Relaxed crystal structures

Mg2CdZn2S5 (Cm), relaxed in r2SCAN:
{"group": "Cm", "cell": {"a": 34.485, "b": 3.948, "c": 6.438, "beta": 89.96}, "sites": [["Cd", "2a", 0, 0, 0], ["Mg", "2a", 0.197, 0, -0.004], ["Zn", "2a", 0.4005, 0, -0.0032], ["Zn", "2a", 0.6009, 0, -0.0032], ["Mg", "2a", 0.8015, 0, -0.0013], ["Mg", "2a", 0.0675, 0, 0.4971], ["Cd", "2a", 0.2644, 0, 0.4998], ["Zn", "2a", 0.4665, 0, 0.4958], ["Zn", "2a", 0.6636, 0, 0.4969], ["Mg", "2a", 0.8706, 0, 0.4974], ["S", "2a", -0.0009, 0, 0.3945], ["S", "2a", 0.1944, 0, 0.3783], ["S", "2a", 0.4036, 0, 0.3612], ["S", "2a", 0.6006, 0, 0.3621], ["S", "2a", 0.8036, 0, 0.3763], ["S", "2a", 0.0703, 0, 0.879], ["S", "2a", 0.2652, 0, 0.894], ["S", "2a", 0.463, 0, 0.8587], ["S", "2a", 0.6639, 0, 0.8619], ["S", "2a", 0.8692, 0, 0.8799]]}
